Relaxed point defects in Pt3Pd4Ni2 (I4/mmm)

Each is one defect in a periodic cell, named by the atoms that it adds and removes. Nearby atoms may have rearranged, and its site needn't be the most stable one. Unless it was free, the lattice is the bulk crystal's, which may come from another functional.

One interstitial H atom (HNi10Pd20Pt15, net moment 22.7 μB), relaxed in r2SCAN with the lattice free:
46
Lattice="5.4807 2.7404 0 8.2211 -2.7404 0 -20.5528 6.8509 -17.0983" pbc="T T T"
Ni -16.443 5.481 -15.328
Ni -13.704 5.48 -15.328
Ni -10.963 5.48 -15.328
Ni -8.221 5.48 -15.328
Ni -13.704 8.22 -15.328
Pt -9.594 4.11 -13.613
Pt -6.852 4.11 -13.611
Pt -12.331 6.85 -13.613
Pt -6.854 6.849 -13.611
Pt -9.591 6.852 -13.611
Pd -8.228 2.743 -11.59
Pd -5.484 2.744 -11.585
Pd -10.963 5.48 -11.599
Pd -8.22 5.476 -11.585
Pd -5.476 5.477 -11.59
Pd -4.054 1.375 -9.605
Pd -9.573 4.102 -9.565
Pd -6.852 4.11 -9.566
Pd -4.131 4.118 -9.565
Pd -1.429 4.104 -9.605
H -0.001 4.11 -8.553
Pd -2.742 2.74 -7.54
Pd 0.005 2.682 -7.5
Pd -5.488 2.797 -7.5
Pd 2.747 2.759 -7.54
Pd -2.749 5.461 -7.54
Pd -4.108 1.371 -5.52
Pd -1.375 1.363 -5.515
Pd 1.369 1.369 -5.507
Pd 4.113 1.376 -5.515
Pd -1.376 4.108 -5.52
Pt -0.001 0.001 -3.492
Pt 2.741 -0.002 -3.494
Pt 5.48 -0.001 -3.494
Pt -0.003 2.741 -3.494
Pt 2.739 2.738 -3.492
Ni 4.109 -1.37 -1.778
Ni 6.849 -1.37 -1.777
Ni 1.369 1.369 -1.777
Ni 4.11 1.369 -1.777
Ni 6.85 1.368 -1.778
Pt 2.739 -0.001 -0.002
Pt 5.48 -0.001 -0.003
Pt 8.22 -0.001 -0.002
Pt 10.96 -0.001 -0.005
Pt 5.479 2.74 -0.005
